Relaxed crystal structures

Mg4FeO5 (P21/m), relaxed in r2SCAN+U:
{"group": "P2_1/m", "cell": {"a": 6.057, "b": 4.248, "c": 9.166, "beta": 108.29}, "sites": [["Mg", "2e", 0.0353, 0.25, 0.4005], ["Mg", "2e", 0.2281, 0.25, 0.8], ["Mg", "2e", 0.4395, 0.25, 0.2027], ["Mg", "2e", 0.6329, 0.25, 0.5979], ["Fe", "2e", 0.8328, 0.25, 0.9919], ["O", "2e", 0.176, 0.25, 0.0054], ["O", "2e", 0.3674, 0.25, 0.4014], ["O", "2e", 0.5587, 0.25, 0.7968], ["O", "2e", 0.7701, 0.25, 0.2055], ["O", "2e", 0.9644, 0.25, 0.6006]]}

FeSi2O5 (Cccm), relaxed in r2SCAN+U:
{"group": "Cccm", "cell": {"a": 5.638, "b": 15.202, "c": 5.407}, "sites": [["Fe", "4a", 0, 0, 0.25], ["Si", "8l", 0.1533, 0.3495, 0], ["O", "4e", 0.25, 0.25, 0], ["O", "8h", 0, 0.3658, 0.25], ["O", "8l", 0.1304, 0.0814, 0]]}

ZnSi2O5 (Cccm), no spin, relaxed in r2SCAN+U:
{"group": "Cccm", "cell": {"a": 5.965, "b": 14.443, "c": 5.383}, "sites": [["Zn", "4a", 0, 0, 0.25], ["Si", "8l", 0.147, 0.3529, 0], ["O", "4e", 0.25, 0.25, 0], ["O", "8h", 0, 0.3669, 0.25], ["O", "8l", 0.157, 0.0705, 0]]}

Ca4MgO5 (C2/m), no spin, relaxed in r2SCAN+U:
{"group": "C2/m", "cell": {"a": 11.004, "b": 3.313, "c": 8.138, "beta": 119.45}, "sites": [["Ca", "4i", 0.2017, 0, 0.8045], ["Ca", "4i", 0.4012, 0, 0.6066], ["Mg", "2a", 0, 0, 0], ["O", "2c", 0, 0, 0.5], ["O", "4i", 0.1938, 0, 0.2873], ["O", "4i", 0.4076, 0, 0.0915]]}
